Relaxed surfaces of BiFeO3 (Cc)

Miller indices refer to the conventional cell with roughly a = 7.6 Å, b = 7.6 Å, c = 9.5 Å, beta = 92.3°. A slab's termination, or an adsorbate's site, needn't be the most stable one. Unless it was free, the lattice is the bulk crystal's, which may come from another functional.

A (010) slab (12 Bi, 12 Fe and 36 O atoms), relaxed in r2SCAN+U:
60
Lattice="7.549 0 0 -0.3921 9.5396 0 0 0 25.6758" pbc="T T F"
Bi 3.304 4.934 7.321
O 5.341 6.233 7.281
O 1.665 6.254 7.266
Bi 7.054 4.985 7.366
O 1.877 3.729 8.526
O 5.667 3.723 8.492
O -0.02 1.335 8.836
O 3.755 1.387 8.866
Fe 1.863 1.964 8.991
Fe 5.636 1.964 8.988
O 3.499 6.018 9.148
O 7.259 6.183 9.109
Fe 1.579 6.814 9.137
Fe 5.345 6.813 9.175
O 1.576 8.637 9.479
O 5.232 8.634 9.514
Bi 7.464 0.011 10.578
Bi 3.287 9.517 10.584
O 1.856 1.534 10.846
O 5.717 1.583 10.846
O 1.724 6.088 11.007
O 5.335 6.052 11.032
Bi 3.464 4.779 11.154
Bi 7.291 4.679 11.377
O 1.533 3.869 12.673
O -0.05 1.251 12.756
Fe 1.782 2.031 12.756
Fe 5.637 2.022 12.763
O 5.816 3.862 12.833
O -0.242 6.296 12.804
O 1.846 8.631 12.843
O 3.728 1.527 12.873
O 3.529 6.02 12.921
Fe 1.667 6.791 12.915
Fe 5.361 6.799 12.922
O 5.112 8.638 13.004
Bi 3.32 9.449 14.301
Bi 7.434 0.01 14.523
O 1.756 1.282 14.645
O 5.694 1.318 14.67
O 5.435 6.303 14.832
O 1.746 6.353 14.832
Bi 7.258 4.747 15.095
Bi 3.493 4.781 15.103
O 1.653 3.863 16.165
O 5.547 3.866 16.199
O 7.469 1.247 16.529
Fe 1.767 2.042 16.503
Fe 5.549 2.042 16.541
O 3.68 1.411 16.567
Fe 1.665 6.735 16.69
Fe 5.442 6.734 16.687
O 3.557 6.106 16.843
O -0.216 6.157 16.812
O 5.457 8.5 17.15
O 1.695 8.494 17.185
Bi 3.475 0.216 18.312
Bi 7.274 0.164 18.357
O 1.763 1.464 18.396
O 5.635 1.484 18.41

A (100) slab (12 Bi, 12 Fe and 36 O atoms), relaxed in r2SCAN+U with the first 20 atoms held:
60
Lattice="7.545 0 0 0 9.5477 0 0 0 23.9444" pbc="T T F"
O 3.823 1.274 11.005
Fe 1.946 1.957 11.001
O 2.198 3.795 11.029
O 3.722 6.048 11.005
Fe 5.599 6.731 11.001
O 5.347 8.569 11.029
Fe 5.746 1.961 11.09
Fe 1.799 6.735 11.09
O 0.071 1.402 11.168
O 7.474 6.176 11.168
O 5.635 3.802 11.319
O 1.91 8.576 11.319
Bi 3.646 4.582 12.633
Bi 3.899 9.356 12.633
Bi 7.283 4.653 12.78
Bi 0.262 9.427 12.78
O 5.625 1.205 12.917
O 1.99 1.258 12.943
O 1.92 5.979 12.917
O 5.555 6.032 12.943
O 0.032 1.548 7.192
O 3.818 1.606 7.215
O 7.514 6.323 7.193
O 3.728 6.38 7.216
Fe 1.937 2.136 7.392
Fe 5.689 2.161 7.371
Fe 1.856 6.936 7.372
Fe 5.608 6.91 7.394
O 5.783 3.969 7.485
O 1.764 8.744 7.488
O 1.832 3.961 7.592
O 5.713 8.735 7.593
Bi 7.465 4.739 8.694
Bi 0.081 9.515 8.695
Bi 3.935 0.069 8.902
Bi 3.61 4.842 8.902
O 1.907 1.414 9.144
O 5.639 6.186 9.144
O 5.678 1.477 9.17
O 1.867 6.25 9.171
O 0.095 1.13 14.793
Fe 5.779 1.792 14.782
O 5.985 3.638 14.843
O 7.45 5.905 14.793
Fe 1.767 6.565 14.782
O 1.561 8.412 14.844
O 3.883 1.202 14.943
Fe 2.02 1.79 14.877
O 3.662 5.973 14.942
Fe 5.524 6.564 14.877
O 2.06 3.641 15.072
O 5.483 8.414 15.071
Bi 7.249 4.521 16.44
Bi 0.296 9.294 16.44
Bi 3.367 4.607 16.516
Bi 4.177 9.382 16.516
O 1.93 1.038 16.716
O 5.838 1.114 16.718
O 5.615 5.813 16.716
O 1.707 5.888 16.718

A (021) slab (12 Bi, 12 Fe and 36 O atoms), relaxed in r2SCAN+U with the first 24 atoms held:
60
Lattice="7.549 0 0 3.3824 10.2585 0 0 0 24.9963" pbc="T T F"
O 5.565 1.273 10.719
O 3.507 6.405 10.738
O 1.947 1.406 10.75
O 7.305 6.404 10.887
Fe 5.337 6.996 11.073
Fe 9.199 6.993 11.102
O 9.353 8.753 11.678
O 5.289 8.612 11.983
Bi 7.055 4.344 12.124
Bi 3.425 4.366 12.278
O 7.502 0.658 12.447
O 3.703 0.557 12.556
O 5.369 5.671 12.568
O 9.3 5.789 12.636
Fe 1.847 1.234 12.693
Fe 5.533 1.217 12.716
O 5.485 3.018 13.157
O 2 2.913 13.477
Bi 3.229 8.994 13.546
Bi 6.859 8.872 13.643
O 7.281 5.017 14.246
O 5.173 10.144 14.227
O 5.722 0.018 14.258
O 3.531 5.017 14.395
O 7.23 8.074 7.17
O 3.456 7.857 7.386
Fe 5.426 8.395 7.684
Fe 9.016 8.38 7.668
O 5.309 10 8.53
Bi 3.471 5.971 8.612
O 9.028 9.953 8.59
Bi 7.311 5.559 8.836
O 7.442 1.994 8.902
O 3.71 2.078 8.87
O 9.116 7.012 9.048
O 5.434 7.031 9.071
Fe 1.757 2.485 9.212
Fe 5.584 2.483 9.259
O 1.565 4.319 9.434
O 5.763 4.255 9.798
Bi 3.629 0.1 9.967
Bi 7.329 0.006 10.075
Fe 9.122 5.588 14.641
Fe 5.414 5.572 14.695
O 5.626 7.37 15.162
O 9.223 7.294 15.36
Bi 3.017 2.961 15.681
Bi 6.944 3 15.773
O 7.049 9.534 15.934
O 3.258 9.451 16.027
O 1.57 4.381 16.161
Fe 8.913 10.166 16.241
O 5.592 4.523 16.266
Fe 5.095 10.097 16.27
O 1.571 1.649 16.55
O 5.55 1.675 16.686
Bi 2.96 7.661 17.103
Bi 6.851 7.675 17.05
O 5.178 8.757 17.69
O 8.856 8.791 17.715

A (20-1) slab (12 Bi, 12 Fe and 36 O atoms), relaxed in r2SCAN+U with the first 22 atoms held:
60
Lattice="7.545 0 0 -3.7725 10.1215 0 0 0 24.659" pbc="T T F"
Bi 0.262 1.237 10.314
O -1.575 5.479 10.787
O 1.862 5.594 11.054
Fe 5.719 3.763 11.447
Fe 1.974 3.8 11.528
O 0.051 3.131 11.705
O -1.852 8.209 11.726
O 1.782 8.268 11.731
O 3.843 3.31 11.808
Bi -0.127 6.807 11.983
Bi 3.511 6.928 12.093
O 1.575 1.049 12.566
O 5.683 1.164 12.833
Fe -1.946 9.455 13.226
Fe 1.799 9.491 13.306
O 1.852 3.779 13.505
O 5.763 3.838 13.509
O 3.722 8.823 13.484
O -0.071 9.002 13.587
Bi 0.127 2.377 13.762
Bi 4.034 2.498 13.872
O 2.198 6.74 14.345
O 2.088 4.271 7.47
O 5.616 4.273 7.649
Fe 1.957 2.567 8.039
O 3.823 1.887 8.121
Fe 5.737 2.507 8.099
O 1.937 7.013 8.104
O 0.086 1.999 8.165
O -2.032 7.002 8.184
Bi -0.511 5.635 8.536
Bi 3.398 5.61 8.505
O 1.777 10.005 9.235
O -1.829 10.058 9.398
Fe 1.828 8.2 9.575
Fe -1.985 8.227 9.681
O 5.687 2.549 9.997
O 1.932 2.653 9.981
O -0.05 7.601 9.982
Bi 3.905 0.962 10.061
O 3.699 7.718 10.088
O -2.034 6.87 14.628
Fe 1.969 5.02 14.998
Fe -1.806 5.083 15.089
O 3.835 4.379 15.29
O 1.861 9.467 15.35
O -2.035 9.564 15.323
O 0.068 4.549 15.375
Bi 3.718 7.911 15.453
Bi -0.151 8.424 15.674
O 5.404 2.362 16.367
O 1.768 2.449 16.57
Fe 1.673 0.618 16.842
Fe 5.628 0.584 16.808
O 2.022 5.16 17.043
O 3.648 0.059 17.113
O -1.902 5.115 17.077
Bi 4.012 3.798 17.344
O -0.12 0.355 17.361
Bi 0.33 3.913 17.357
